Relaxed structures from a DFT study of one Zr atom on free-standing monolayer 1H-TaS2 with two S vacancies, one in each face and as close as they can be

They can include metastable forms and reference structures, such as a clean host or a free molecule. Learned potentials proposed many of the starting structures, and made any amorphous part.

A slab (S30Ta16Zr, net moment 2 μB), relaxed in rev-vdW-DF2:
47
Lattice="13.3021 0 0 -6.6511 11.52 0 0 0 17" pbc="T T F"
S 3.253 -0.001 6.641
S 10.019 0.026 6.581
S 1.653 2.848 6.59
S 11.636 2.829 6.581
S 4.964 2.888 6.634
S 8.312 2.879 6.582
S -3.325 5.767 6.6
S -0.014 5.762 6.633
S 3.334 5.753 6.646
S 6.629 5.775 6.631
S 1.652 8.649 6.633
S -5.023 8.7 6.64
S -1.702 8.663 6.626
S 5.007 8.662 6.589
S -0.007 11.514 6.601
Ta 1.537 0.918 8.108
Ta 11.713 0.917 8.095
Ta 6.624 9.725 8.106
Ta 5.021 0.963 8.166
Ta 8.299 0.984 8.157
Ta -0.01 3.782 8.154
Ta 3.282 3.817 8.194
Ta 6.69 3.817 8.175
Ta 9.945 3.839 8.157
Ta -1.683 6.743 8.184
Ta 1.659 6.722 8.196
Ta 8.324 6.687 8.164
Ta 4.986 6.768 8.194
Ta -3.351 9.614 8.218
Ta -0.032 9.604 8.185
Ta 3.368 9.636 8.154
S 6.672 0.014 9.743
S 10.065 0.031 9.694
S 11.655 2.787 9.694
S 4.975 2.886 9.732
S 8.333 2.868 9.748
S -0.02 5.734 9.728
S 9.973 5.735 9.741
S 6.637 5.767 9.732
S 1.675 8.668 9.729
S 5.039 8.772 9.749
S 3.314 0.088 9.787
S 1.571 2.768 9.75
S 3.328 5.757 9.756
S 8.23 8.604 9.786
S -1.695 8.657 9.777
Zr -5.575 10.898 10.419

A slab (S30Ta16Zr, net moment 2 μB), relaxed in rev-vdW-DF2:
47
Lattice="13.3021 0 0 -6.6511 11.52 0 0 0 17" pbc="T T F"
S 4.445 9.095 6.151
S 10.039 0.269 7.063
S -1.658 3.042 7.14
S 1.541 8.589 7.139
S 6.649 0.085 7.247
S 1.762 3 7.205
S 3.29 0.022 7.291
S 8.293 2.958 7.331
S -0.007 5.851 7.264
S -1.707 8.69 7.289
S 5.037 2.897 7.388
S 9.868 5.88 7.37
S 6.661 5.832 7.597
S 3.499 5.914 7.552
Ta 5.827 8.106 7.632
S 8.07 8.889 7.628
Ta 3.309 9.704 8.36
Ta 11.774 1.159 8.591
Ta 1.657 1.118 8.708
Ta 8.381 0.949 8.784
Ta 0.032 3.89 8.762
Ta 0.006 9.686 8.776
Ta 5.015 0.943 8.877
Ta 3.378 3.846 8.933
Ta 9.988 3.893 8.851
Ta 1.631 6.734 8.863
Ta -1.681 6.765 8.867
Ta -3.272 9.624 8.938
Ta 6.686 3.77 9.019
Ta 8.428 6.745 9.139
Ta 5.056 6.23 9.581
Zr 6.92 10.044 9.692
S 4.906 8.602 9.876
S 3.68 11.45 10.147
S 1.808 8.754 10.219
S -1.571 2.811 10.309
S 3.087 0.044 10.429
S 6.742 -0.001 10.393
S 1.609 2.838 10.38
S 8.456 2.781 10.441
S -0.016 5.774 10.398
S -1.55 8.697 10.424
S 4.978 2.78 10.513
S -3.199 5.71 10.529
S 3.076 5.659 10.697
S 6.907 5.591 10.849
S -4.749 8.609 10.783

A slab (S30Ta16Zr, net moment 2 μB), relaxed in rev-vdW-DF2:
47
Lattice="13.3021 0 0 -6.6511 11.52 0 0 0 17" pbc="T T F"
S 9.724 0.209 6.559
S -1.699 2.975 6.633
S 1.763 3.059 6.635
S 1.672 8.645 6.695
S -3.422 11.446 6.737
S 6.535 0.052 6.779
S 0.023 5.837 6.751
S -1.695 8.628 6.775
S 5.012 2.892 6.903
S 8.226 2.966 6.866
S 9.894 5.799 6.912
S 5.588 10.438 6.982
S 3.637 6.093 7.068
S 8.165 8.601 7.104
S 6.68 5.774 7.166
Ta 5.754 8.015 7.3
Ta 11.602 1.038 8.033
Ta 1.748 1.207 8.148
Ta 3.273 9.785 8.078
Ta 0.013 3.857 8.238
Ta 8.245 0.983 8.329
Ta -0.022 9.646 8.291
Ta 4.87 0.929 8.374
Ta 9.967 3.826 8.386
Ta 3.365 3.861 8.428
Ta -1.628 6.716 8.366
Ta 1.653 6.751 8.366
Ta -3.235 9.515 8.442
Ta 6.638 3.752 8.58
Ta 8.434 6.678 8.694
Zr 7.062 9.88 9.132
Ta 5.101 6.197 9.193
S 4.948 8.629 9.566
S 10.101 0.057 9.735
S -1.552 2.747 9.773
S 1.765 8.741 9.796
S 1.609 2.857 9.872
S 0.006 5.729 9.888
S -1.546 8.643 9.942
S -3.752 11.452 9.905
S -0.05 11.495 9.904
S 4.897 2.751 10.027
S 8.406 2.773 9.998
S -3.14 5.634 10.038
S 3.052 5.691 10.211
S 6.946 5.544 10.441
S -4.669 8.483 10.356

A slab (S30Ta16Zr, net moment 0.6 μB), relaxed in rev-vdW-DF2:
47
Lattice="13.3021 0 0 -6.6511 11.52 0 0 0 17" pbc="T T F"
S 3.28 0.005 6.593
S 6.642 0.018 6.638
S 1.619 2.812 6.648
S 11.657 2.828 6.648
S 4.97 2.863 6.643
S 8.298 2.854 6.629
S -0.01 5.722 6.64
S 3.317 5.751 6.599
S 6.627 5.771 6.589
S 9.969 5.76 6.593
S -1.67 8.618 6.636
S 1.649 8.617 6.645
S 5.027 8.668 6.586
S 8.258 8.663 6.591
S 3.345 11.518 6.588
Ta 1.552 0.863 8.116
Ta 11.722 0.874 8.101
Ta 6.645 9.692 8.104
Ta 4.947 0.928 8.193
Ta 8.349 0.931 8.192
Ta 0 3.806 8.224
Ta 3.321 3.867 8.172
Ta 6.652 3.891 8.177
Ta 9.924 3.871 8.16
Ta -1.68 6.676 8.186
Ta 1.668 6.667 8.191
Ta 4.973 6.71 8.167
Ta 8.294 6.681 8.16
Ta -3.38 9.618 8.155
Ta -0.014 9.615 8.193
Ta 3.371 9.609 8.157
S 4.976 2.868 9.725
S 8.298 2.863 9.732
S -1.696 8.627 9.725
S 1.675 8.631 9.723
S 5.051 8.706 9.704
S 8.236 8.697 9.693
S -3.468 11.496 9.747
S 3.455 11.497 9.747
S 6.645 0.011 9.759
S 1.716 2.814 9.802
S 11.548 2.829 9.776
S -0.013 5.729 9.774
S 3.343 5.763 9.761
S 6.632 5.791 9.75
S 9.943 5.766 9.751
Zr -0.038 1.233 10.414

A slab (S30Ta16Zr, net moment 0.6 μB), relaxed in rev-vdW-DF2:
47
Lattice="13.3021 0 0 -6.6511 11.52 0 0 0 17" pbc="T T F"
S 3.295 0.019 6.589
S -1.631 2.846 6.587
S 1.676 2.817 6.586
S 4.985 2.876 6.587
S 8.346 2.89 6.63
S 9.974 5.743 6.637
S 0.032 5.765 6.642
S 3.346 5.755 6.597
S 6.675 5.767 6.64
S -1.629 8.639 6.636
S -4.996 8.66 6.591
S 1.71 8.65 6.639
S 5.043 8.692 6.647
S 0.013 11.51 6.593
S 3.398 11.514 6.646
Ta 1.598 0.902 8.102
Ta 11.773 0.913 8.101
Ta 6.698 9.727 8.113
Ta 5.028 0.977 8.16
Ta 8.281 0.97 8.16
Ta 0.031 3.781 8.156
Ta 3.348 3.842 8.166
Ta 6.621 3.799 8.176
Ta 10.038 3.806 8.19
Ta -1.662 6.705 8.191
Ta 1.73 6.725 8.19
Ta 4.982 6.689 8.17
Ta 8.338 6.753 8.191
Ta -3.35 9.622 8.153
Ta 0.047 9.62 8.185
Ta 3.373 9.602 8.223
S 3.254 0.021 9.692
S 6.646 0.009 9.749
S -1.56 2.762 9.746
S 1.655 2.776 9.702
S 4.971 2.862 9.75
S 8.338 2.886 9.728
S 0.033 5.737 9.723
S 6.674 5.76 9.725
S -1.651 8.656 9.722
S -5.021 8.758 9.744
S 9.994 0.087 9.777
S 3.349 5.727 9.76
S 9.981 5.743 9.757
S 1.701 8.649 9.772
S 5.09 8.609 9.798
Zr 5.584 10.917 10.414
